Relaxed structures: R3m Sb2TeSe2(0001) on F-43m GaAs(111)B

4 cells of Sb2TeSe2(0001) on 4 of GaAs(111)B, with [2-1-10] along [10-1]; the film is strained by −2.9% and −2.9% in the plane and +3.5% along its normal. The learned potential PET-MAD placed the film on the substrate, for up to three pairs of terminations. DFT then relaxed up to 6 Å on each side of the interface, with the rest of the substrate held and the rest of the film rigid, and the same atoms of each slab alone.

The strained slab of R3m Sb2TeSe2(0001) alone (24 Sb, 24 Se and 12 Te atoms), relaxed in r2SCAN+rVV10:
60
Lattice="7.9899 0 0 -3.9949 6.9194 0 0 0 40.96" pbc="T T F"
Te 2.003 1.141 6.638
Te 5.998 1.14 6.638
Te 0.005 4.6 6.638
Te 4.001 4.6 6.638
Sb -0.006 2.301 8.455
Sb 3.989 2.301 8.457
Sb -2.003 5.761 8.456
Sb 1.992 5.761 8.456
Se 1.998 3.449 10.347
Se 5.993 3.449 10.347
Se 0.001 6.909 10.347
Se 3.996 6.909 10.347
Sb 1.99 1.148 12.228
Sb 5.985 1.148 12.228
Sb -0.008 4.607 12.228
Sb 3.987 4.607 12.228
Se -0.008 2.3 13.796
Se 3.987 2.3 13.796
Se -2.006 5.76 13.796
Se 1.989 5.76 13.796
Te 1.989 3.454 16.89
Te 5.984 3.454 16.89
Te -0.009 6.914 16.89
Te 3.986 6.914 16.89
Sb 1.989 1.149 18.715
Sb 5.984 1.149 18.715
Sb -0.008 4.608 18.715
Sb 3.987 4.608 18.715
Se -0.008 2.3 20.634
Se 3.987 2.3 20.634
Se -2.005 5.76 20.634
Se 1.99 5.76 20.634
Sb 1.99 3.454 22.496
Sb 5.985 3.454 22.496
Sb -0.008 6.914 22.496
Sb 3.987 6.914 22.496
Se 1.989 1.147 24.064
Se 5.984 1.147 24.064
Se -0.008 4.607 24.064
Se 3.987 4.607 24.064
Te -0.009 2.301 27.158
Te 3.986 2.301 27.158
Te -2.006 5.761 27.158
Te 1.989 5.761 27.158
Sb 1.989 3.455 28.982
Sb 5.984 3.455 28.982
Sb -0.008 6.915 28.982
Sb 3.987 6.915 28.982
Se 1.99 1.153 30.894
Se 5.985 1.153 30.894
Se -0.007 4.612 30.894
Se 3.988 4.612 30.894
Sb -0.007 2.304 32.776
Sb 3.988 2.304 32.776
Sb -2.004 5.763 32.776
Sb 1.991 5.763 32.776
Se 1.991 3.458 34.332
Se 5.986 3.458 34.332
Se -0.006 6.918 34.332
Se 3.989 6.918 34.332

The interface (28 As, 28 Ga, 24 Sb, 24 Se and 12 Te atoms), relaxed in r2SCAN+rVV10:
116
Lattice="7.9899 0 0 -3.9949 6.9194 0 0 0 67.2" pbc="T T F"
As -2.003 5.761 7.058
Ga -2.003 3.704 8.616
Ga -3.782 6.794 8.625
Ga -0.223 6.79 8.627
As 5.984 1.148 9.145
Ga 1.994 3.463 9.5
As 1.994 1.129 9.764
As -0.03 4.619 9.765
As 4.017 4.624 9.768
Ga 5.992 1.155 11.862
Ga 1.997 1.166 12.186
Ga 0.011 4.606 12.186
Ga 3.985 4.607 12.189
As 0 2.307 12.92
As 3.995 2.307 12.92
As -1.998 5.766 12.92
As 1.998 5.766 12.92
Ga 0 2.307 15.367
Ga 3.995 2.307 15.367
Ga -1.998 5.766 15.367
Ga 1.998 5.766 15.367
As 0 0 16.182
As 3.995 0 16.182
As -1.997 3.46 16.182
As 1.997 3.46 16.182
Ga 0 0 18.628
Ga 3.995 0 18.628
Ga -1.997 3.46 18.628
Ga 1.997 3.46 18.628
As 1.998 1.153 19.444
As 5.992 1.153 19.444
As 0 4.613 19.444
As 3.995 4.613 19.444
Ga 1.998 1.153 21.89
Ga 5.992 1.153 21.89
Ga 0 4.613 21.89
Ga 3.995 4.613 21.89
As 0 2.307 22.706
As 3.995 2.307 22.706
As -1.998 5.766 22.706
As 1.998 5.766 22.706
Ga -0.005 2.289 25.155
Ga 3.989 2.313 25.168
Ga -2.015 5.779 25.155
Ga 2.012 5.783 25.155
As 0 0.003 25.955
As -1.977 3.477 25.978
As 1.965 3.481 25.977
As -0.002 6.897 25.978
Ga 0.001 0.004 28.388
Ga 3.992 0.509 28.365
Ga 2.445 3.206 28.356
Ga 5.553 3.213 28.364
As 1.932 1.129 29.454
As 6.057 1.12 29.452
As 3.988 4.689 29.454
Te 0.014 2.328 32.43
Te 4.009 2.316 32.422
Te -1.977 5.772 32.414
Te 2.002 5.77 32.431
Sb 3.998 0.016 34.232
Sb -1.994 3.477 34.232
Sb 2.004 3.474 34.244
Sb 0.005 0.016 34.254
Se 1.993 1.164 36.165
Se 6.005 1.164 36.155
Se 0.002 4.629 36.176
Se 3.999 4.639 36.165
Sb 0.001 2.324 38.018
Sb 3.996 2.324 38.018
Sb -1.996 5.784 38.018
Sb 1.999 5.784 38.018
Se 0.001 0.017 39.586
Se 3.996 0.017 39.586
Se -1.997 3.477 39.586
Se 1.998 3.477 39.586
Te 1.998 1.171 42.68
Te 5.993 1.171 42.68
Te 0 4.631 42.68
Te 3.995 4.631 42.68
Sb 0.001 2.325 44.504
Sb 3.996 2.325 44.504
Sb -1.997 5.785 44.504
Sb 1.998 5.785 44.504
Se 0.001 0.017 46.424
Se 3.996 0.017 46.424
Se -1.996 3.477 46.424
Se 1.999 3.477 46.424
Sb 1.999 1.171 48.285
Sb 5.994 1.171 48.285
Sb 0.001 4.631 48.285
Sb 3.996 4.631 48.285
Se 0.001 2.324 49.853
Se 3.996 2.324 49.853
Se -1.997 5.784 49.853
Se 1.998 5.784 49.853
Te 0 0.018 52.947
Te 3.995 0.018 52.947
Te -1.997 3.478 52.947
Te 1.998 3.478 52.947
Sb 1.998 1.172 54.772
Sb 5.993 1.172 54.772
Sb 0.001 4.632 54.772
Sb 3.996 4.632 54.772
Se 0.002 2.329 56.684
Se 3.997 2.329 56.684
Se -1.996 5.789 56.684
Se 1.999 5.789 56.684
Sb 0.002 0.021 58.565
Sb 3.997 0.021 58.565
Sb -1.995 3.48 58.565
Sb 2 3.48 58.565
Se 2 1.175 60.122
Se 5.995 1.175 60.122
Se 0.003 4.635 60.122
Se 3.998 4.635 60.122
